Relaxed structures: Pmc21 AlInN2(010) [wurtzite (10-10)] on P-3m1 MgCl2(0001)

2 cells of AlInN2(010) on 3 of MgCl2(0001), with [101] along [1-100]; the film is strained by +1.0% and −4.8% in the plane and +1.5% along its normal. The learned potential PET-MAD placed the film on the substrate, for up to three pairs of terminations. DFT then relaxed up to 6 Å on each side of the interface, with the rest of the substrate held and the rest of the film rigid, and the same atoms of each slab alone.

The interface (16 Al, 24 Cl, 16 In, 12 Mg and 32 N atoms), relaxed in r2SCAN+rVV10:
100
Lattice="0 6.261 0 -5.4222 -3.1305 0 0 0 57.6" pbc="T T F"
Cl -1.811 1.04 6.628
Cl -3.618 4.17 6.628
Cl -0.004 4.17 6.628
Mg -3.621 -0.005 8.006
Mg -1.814 3.126 8.006
Mg -0.006 6.256 8.006
Cl -3.62 2.082 9.37
Cl -0.005 2.082 9.37
Cl -1.812 5.213 9.37
Cl -3.615 -2.087 12.464
Cl -1.807 1.044 12.464
Cl 0 4.174 12.464
Mg -3.615 0 13.83
Mg 0 0 13.83
Mg -1.807 3.131 13.83
Cl -1.807 -1.043 15.196
Cl -3.615 2.087 15.196
Cl 0 2.087 15.196
Cl -3.615 -2.087 18.308
Cl -1.807 1.044 18.308
Cl 0 4.174 18.308
Mg -3.615 0 19.674
Mg 0 0 19.674
Mg -1.807 3.131 19.674
Cl -1.807 -1.043 21.041
Cl -3.615 2.087 21.041
Cl 0 2.087 21.041
Cl -1.782 1.041 24.097
Cl -3.572 4.17 24.099
Cl -0.021 4.205 24.086
Mg -3.619 0.022 25.411
Mg -5.385 3.146 25.483
Mg -1.794 3.118 25.502
Cl -5.382 -1.017 26.79
Cl -3.614 2.058 26.83
Cl -1.792 -1.022 26.875
N -4.306 -2.334 29.716
N -1.595 2.365 29.715
In -3.288 -0.577 29.887
In -0.58 4.124 29.889
Al -0.487 1.152 30.571
Al -3.197 2.718 30.57
N -1.423 -0.47 30.838
N -4.132 1.094 30.831
N -0.063 1.886 32.321
N -2.774 3.45 32.321
Al -4.553 0.369 32.553
Al -1.842 5.066 32.555
N -2.919 0.071 33.438
N -0.207 4.766 33.437
In -1.83 1.955 33.483
In -4.542 3.52 33.483
In -3.194 -0.404 35.518
In -0.483 4.292 35.518
N -4.277 -2.288 35.582
N -1.566 2.408 35.582
Al -0.479 1.161 36.502
Al -3.191 2.727 36.502
N -1.421 -0.461 36.679
N -4.132 1.105 36.679
N -0.063 1.887 38.183
N -2.774 3.452 38.183
Al -4.546 0.379 38.36
Al -1.834 5.074 38.36
N -2.921 0.06 39.28
In -1.835 1.943 39.345
In -4.546 3.508 39.345
N -0.21 4.756 39.28
N -4.277 -2.288 41.433
In -3.194 -0.404 41.368
N -1.566 2.408 41.433
In -0.483 4.292 41.368
Al -0.479 1.161 42.353
Al -3.191 2.727 42.353
N -1.421 -0.461 42.529
N -4.132 1.105 42.529
N -0.063 1.887 44.033
N -2.774 3.452 44.033
Al -4.546 0.379 44.21
Al -1.834 5.074 44.21
N -2.921 0.06 45.13
N -0.21 4.756 45.13
In -1.835 1.943 45.195
In -4.546 3.508 45.195
In -3.185 -0.392 47.222
In -0.474 4.303 47.222
N -4.271 -2.275 47.267
N -1.56 2.421 47.267
Al -0.484 1.152 48.145
Al -3.196 2.717 48.145
N -1.419 -0.464 48.387
N -4.13 1.101 48.387
N -0.066 1.874 49.869
N -2.777 3.439 49.869
Al -4.553 0.365 50.138
Al -1.842 5.061 50.138
In -1.937 1.762 50.806
In -4.648 3.328 50.806
N -2.95 0.014 50.992
N -0.238 4.709 50.992

The strained slab of Pmc21 AlInN2(010) [wurtzite (10-10)] alone (16 Al, 16 In and 32 N atoms), relaxed in r2SCAN+rVV10:
64
Lattice="0 6.261 0 -5.4222 -3.1305 0 0 0 34.56" pbc="T T F"
N -4.303 -2.33 6.644
N -1.591 2.366 6.644
In -3.288 -0.572 6.806
In -0.577 4.123 6.806
Al -0.485 1.152 7.49
Al -3.196 2.718 7.49
N -1.421 -0.47 7.761
N -4.132 1.095 7.761
N -0.063 1.883 9.248
N -2.774 3.448 9.248
Al -4.553 0.367 9.477
Al -1.842 5.063 9.477
N -2.918 0.068 10.363
In -1.831 1.952 10.406
In -4.542 3.517 10.406
N -0.207 4.764 10.363
In -3.194 -0.406 12.441
In -0.483 4.29 12.441
N -4.277 -2.289 12.506
N -1.566 2.406 12.506
Al -0.479 1.159 13.426
Al -3.191 2.725 13.426
N -1.421 -0.463 13.602
N -4.132 1.103 13.602
N -0.063 1.885 15.107
N -2.774 3.45 15.107
Al -4.546 0.377 15.283
Al -1.834 5.072 15.283
N -2.921 0.058 16.203
N -0.21 4.754 16.203
In -1.835 1.941 16.268
In -4.546 3.506 16.268
In -3.194 -0.406 18.291
In -0.483 4.29 18.291
N -4.277 -2.289 18.356
N -1.566 2.406 18.356
Al -0.479 1.159 19.276
Al -3.191 2.725 19.276
N -1.421 -0.463 19.452
N -4.132 1.103 19.452
N -0.063 1.885 20.957
N -2.774 3.45 20.957
Al -4.546 0.377 21.134
Al -1.834 5.072 21.134
N -2.921 0.058 22.053
In -1.835 1.941 22.118
In -4.546 3.506 22.118
N -0.21 4.754 22.053
In -3.185 -0.394 24.146
In -0.474 4.302 24.146
N -4.271 -2.277 24.191
N -1.56 2.419 24.191
Al -0.484 1.15 25.068
Al -3.196 2.716 25.068
N -1.419 -0.466 25.31
N -4.13 1.099 25.31
N -0.066 1.872 26.792
N -2.777 3.437 26.792
Al -4.553 0.363 27.062
Al -1.842 5.059 27.062
In -1.937 1.76 27.729
In -4.648 3.326 27.729
N -2.95 0.012 27.916
N -0.238 4.707 27.916
